Relaxed structures from a DFT study of an interstitial O2 molecule in amorphous In2O3

They can include metastable forms and reference structures, such as a clean host or a free molecule. Learned potentials proposed many of the starting structures, and made any amorphous part.

A periodic cell (72 In and 110 O atoms, charge -2), relaxed in HSE06:
182
Lattice="13.4489 0 0 0 13.4489 0 0 0 13.4489" pbc="T T T"
In 2.285 7.661 0.211
O 9.09 3.928 0.257
In 13.285 10.427 0.343
In 2.197 12.85 0.393
O 6.703 1.829 0.473
O 3.941 6.487 0.547
In 5.091 10.459 0.473
O 9.641 0.594 0.554
In 10.671 8.317 0.865
O 12.079 1.661 1.016
O 7.085 7.501 1.111
O 3.27 11.279 1.111
In 8.482 12.031 1.14
O 3.64 0.672 1.203
In 7.938 5.514 1.216
O 1.338 9.144 1.31
In 11.575 13.059 1.28
In 10.146 2.533 1.355
O 0.997 6.37 1.4
O 7.039 10.536 1.386
O 0.393 12.314 1.4
In 2.364 2.269 1.544
In 12.689 5.036 1.655
O 3.542 3.97 1.806
O 4.436 9 1.792
O 12.222 9.473 1.941
O 11.62 6.766 2.046
O 10.295 11.601 2.018
O 0.743 3.619 2.124
In 5.067 7.085 2.172
In 7.169 1.476 2.499
O 6.173 5.191 2.549
In 7.564 9.031 2.632
O 9.587 8.656 2.733
In 2.771 10.009 2.71
O 11.325 3.691 2.789
In 13.436 7.897 2.786
O 7.693 12.995 2.799
O 8.777 2.662 2.92
In 2.015 5.204 2.929
In 12.833 2.238 3.11
O 8.872 5.645 3.177
O 1.359 1.246 3.282
O 12.001 0.272 3.392
In 4.806 3.897 3.509
In 11.024 10.22 3.453
In 0.521 12.748 3.497
O 3.53 6.484 3.573
O 5.622 2.056 3.705
In 10.406 6.947 3.847
O 6.411 7.721 3.847
O 0.222 5.895 3.857
O 1.381 8.766 4.062
O 2.089 11.577 4.101
In 9.795 3.779 4.4
In 7.102 5.844 4.368
O 12.739 11.261 4.418
O 2.905 3.763 4.467
O 11.86 8.379 4.455
O 3.828 9.651 4.524
O 7.339 10.101 4.549
O 5.391 12.617 4.726
In 7.549 12.23 4.786
O 9.851 11.203 4.89
O 13.294 3.038 5.078
In 1.755 2.136 5.204
In 2.922 7.701 5.192
O 5.504 4.841 5.322
O 10.93 5.416 5.333
In 5.633 9.196 5.324
In 11.413 12.672 5.325
O 7.724 0.766 5.499
In 5.657 1.057 5.581
In 0.849 10.19 5.551
In 3.67 11.895 5.563
O 10.374 2.257 5.715
O 8.204 4.665 5.731
In 13.133 5.171 5.7
O 9.466 7.757 5.705
O 13.197 0.291 5.935
O 2.757 0.595 6.182
In 8.81 9.75 6.159
O 4.825 7.572 6.315
In 3.573 4.648 6.36
O 2.055 6.06 6.352
In 11.522 8.253 6.533
In 12.144 2.165 6.806
O 4.99 2.659 6.753
O 2.016 8.778 6.802
O 12.734 9.871 6.886
O 4.83 10.534 6.866
O 2.046 11.412 6.881
O 7.838 11.47 6.909
In 9.35 5.939 7.017
In 9.031 1.234 7.061
O 2.173 3.179 7.098
In 6.561 4.085 7.135
O 12.893 6.783 7.142
O 10.461 13.057 7.077
O 5.336 13.241 7.321
O 12.787 4.086 7.546
In 1.047 13.159 7.502
O 7.508 8.746 7.649
O 10.203 10.097 7.848
In 3.462 1.695 7.945
O 4.757 5.11 8.048
O 7.434 5.862 8.11
In 1.329 7.242 8.07
In 5.782 7.241 8.095
In 3.275 9.83 8.138
O 7.83 2.772 8.194
O 10.489 7.35 8.239
In 6.455 10.638 8.258
O 0.062 1.533 8.359
O 5.134 0.552 8.525
O 10.757 1.807 8.515
O 10.147 4.671 8.476
In 9.324 11.991 8.556
O 8.198 0.229 8.773
In 0.943 3.421 8.83
In 11.926 5.674 8.765
In 12.222 10.328 8.811
O 13.172 12.178 9.027
O 2.427 0.175 9.11
O 5.179 9.027 9.06
In 9.142 8.736 9.244
O 0.777 5.553 9.288
O 2.756 8.061 9.404
In 6.773 1.469 9.632
O 0.069 8.782 9.569
In 12.021 0.6 9.723
O 2.998 2.934 9.678
In 9.586 3.037 9.659
O 8.209 10.589 9.838
O 2.701 10.971 9.851
O 5.698 11.594 9.904
In 4.408 4.554 10.049
In 7.46 5.618 10.235
O 5.535 6.506 10.246
In 4.113 12.785 10.164
O 6.302 3.73 10.439
O 10.944 9.499 10.356
O 10.544 12.569 10.366
O 8.262 7.501 10.73
In 1.148 12.383 10.653
O 11.78 6.05 10.866
In 1.794 9.251 10.875
O 5.351 0.863 11.027
In 4.798 8.303 10.954
O 0.115 0.68 11.143
O 8.3 1.817 11.113
O 0.67 3.423 11.124
O 8.966 4.475 11.078
In 12.363 8.002 11.129
O 11.076 1.951 11.324
In 1.156 5.442 11.323
In 2.327 1.973 11.513
In 6.957 11.293 11.471
O 3.203 5.229 11.587
O 2.79 13.28 11.826
In 9.661 0.437 11.882
In 10.451 10.793 11.936
O 0.916 7.369 11.969
O 0.855 10.781 11.971
O 3.354 8.879 12.249
O 6.212 9.375 12.186
In 7.444 3.206 12.427
In 10.449 5.173 12.358
O 8.66 12.071 12.429
In 12.832 2.27 12.534
O 3.924 2.684 12.692
In 7.895 8.148 12.698
O 12.015 8.963 12.843
O 5.66 12.186 12.889
O 11.807 11.878 13.02
In 5.062 0.816 13.096
O 6.482 4.901 13.124
O 12.092 4.27 13.24
O 9.324 9.53 13.188
In 4.378 4.607 13.322
O 1.271 1.618 13.359
O 9.468 6.687 13.416

A periodic cell (72 In and 108 O atoms), relaxed in r2SCAN:
180
Lattice="13.4489 0 0 0 13.4489 0 0 0 13.4489" pbc="T T T"
O 9.098 3.898 0.241
In 2.364 7.677 0.29
In 5 10.278 0.288
In 2.183 12.608 0.277
O 4.015 6.437 0.445
In 13.25 10.461 0.385
O 9.66 0.58 0.537
O 6.767 1.685 0.546
In 10.663 8.333 0.863
O 12.132 1.687 0.998
O 7.062 7.49 1.085
In 8.5 11.966 1.113
O 3.428 0.613 1.194
In 7.963 5.491 1.21
O 3.444 11.299 1.173
In 11.6 13.092 1.24
In 10.176 2.521 1.347
O 1.337 9.191 1.315
O 6.924 10.531 1.262
O 1.043 6.38 1.415
O 0.39 12.357 1.418
In 2.213 2.227 1.621
O 3.518 3.884 1.744
In 12.697 5.052 1.657
O 4.294 8.854 1.697
O 11.617 6.782 2.038
O 12.217 9.472 1.95
O 10.334 11.598 1.98
In 5.08 7.009 2.147
O 0.701 3.636 2.227
O 6.177 5.125 2.546
In 7.253 1.422 2.611
In 7.522 9.046 2.58
O 9.562 8.683 2.726
In 2.798 9.994 2.711
O 11.323 3.723 2.783
In 13.447 7.911 2.792
O 7.711 12.909 2.782
O 8.802 2.684 2.923
In 2.009 5.177 2.96
In 12.804 2.273 3.224
O 8.868 5.648 3.186
O 1.353 1.251 3.325
O 11.975 0.301 3.41
In 4.774 3.829 3.455
In 11.015 10.239 3.454
In 0.537 12.764 3.538
O 5.545 1.956 3.637
O 3.584 6.389 3.608
In 10.408 6.965 3.848
O 6.395 7.686 3.824
O 0.225 5.941 3.855
O 1.425 8.749 4.08
O 2.108 11.545 4.074
In 9.813 3.837 4.38
In 7.063 5.799 4.386
O 12.735 11.261 4.425
O 2.897 3.687 4.468
O 11.875 8.413 4.453
O 3.897 9.653 4.519
O 7.374 10.077 4.505
In 7.654 12.229 4.791
O 9.837 11.273 4.874
O 5.523 12.543 4.878
O 13.359 3.053 5.154
In 2.957 7.688 5.189
In 1.812 1.968 5.295
In 5.697 9.173 5.349
In 11.444 12.733 5.274
O 7.702 0.824 5.425
O 5.505 4.594 5.356
O 10.975 5.432 5.358
In 5.563 1.049 5.523
In 3.7 11.825 5.477
O 10.45 2.241 5.619
In 0.871 10.187 5.552
O 0.148 0.248 5.743
O 8.223 4.679 5.742
In 13.222 5.231 5.722
O 9.5 7.75 5.709
O 3.371 0.618 6.082
In 8.845 9.733 6.11
In 3.531 4.649 6.326
O 2.017 6.047 6.343
O 4.867 7.503 6.279
In 11.551 8.279 6.534
In 12.142 2.296 6.829
O 2.102 8.775 6.838
O 12.795 9.885 6.919
O 4.861 10.592 6.891
O 2.095 11.413 6.874
O 7.872 11.465 6.878
In 9.073 1.294 6.97
In 9.402 5.936 7.035
O 2.345 3.013 7.11
O 10.592 13.107 7.069
In 6.62 4.069 7.178
O 12.952 6.852 7.169
O 5.503 2.217 7.271
O 12.885 4.143 7.569
O 7.511 8.712 7.572
In 1.007 13.085 7.551
O 10.222 10.105 7.812
O 4.757 5.051 8
O 7.464 5.866 8.135
In 5.805 7.216 8.085
In 1.391 7.293 8.13
In 3.645 1.573 8.15
O 8.068 2.885 8.177
In 3.301 9.899 8.177
In 6.524 10.565 8.24
O 0.039 1.494 8.287
O 10.536 7.372 8.261
O 10.758 1.835 8.464
O 10.266 4.7 8.483
In 9.329 12.02 8.486
O 8.124 0.237 8.567
In 0.995 3.405 8.806
In 12.024 5.722 8.79
In 12.201 10.34 8.822
O 2.416 0.076 9.05
O 5.225 9.033 9.05
O 13.155 12.184 9.064
In 9.165 8.711 9.224
O 0.857 5.632 9.304
In 6.787 1.613 9.359
O 2.813 8.139 9.529
In 11.956 0.605 9.679
O 2.95 2.996 9.652
In 9.67 3.089 9.676
O 0.139 8.925 9.675
O 5.813 11.789 9.727
O 4.899 1.025 9.796
O 8.235 10.568 9.785
O 2.735 10.993 9.946
In 4.385 4.549 10.036
O 5.457 6.465 10.247
O 6.306 3.736 10.338
In 7.434 5.602 10.272
O 10.463 12.583 10.327
O 10.931 9.478 10.353
In 4.109 12.638 10.409
O 8.22 7.506 10.708
In 1.122 12.528 10.676
O 0.521 3.444 10.947
O 11.894 6.043 10.915
In 4.718 8.274 10.907
In 1.808 9.348 11.01
O 8.093 1.7 11.089
O 8.954 4.457 11.094
In 12.394 8.024 11.148
O 13.346 0.644 11.22
O 10.939 2.045 11.282
In 1.013 5.434 11.384
In 6.965 11.296 11.361
In 2.506 2.253 11.567
O 3.062 4.865 11.672
O 2.745 0.028 11.83
In 9.59 0.464 11.864
In 10.429 10.806 11.915
O 0.994 7.425 12.008
O 6.204 9.404 12.091
O 1.124 11.04 12.226
O 3.443 9 12.347
In 7.403 3.13 12.429
In 10.45 5.164 12.36
O 8.587 12.081 12.409
In 12.804 2.338 12.46
O 4.406 2.551 12.492
O 5.337 12.274 12.465
In 7.886 8.154 12.68
O 12.012 9.029 12.832
O 11.814 11.888 12.971
O 6.52 4.874 13.096
O 1.318 2.129 13.231
O 12.147 4.331 13.208
O 9.295 9.568 13.209
In 4.419 4.512 13.331
In 5.035 0.738 13.364
O 9.464 6.701 13.4
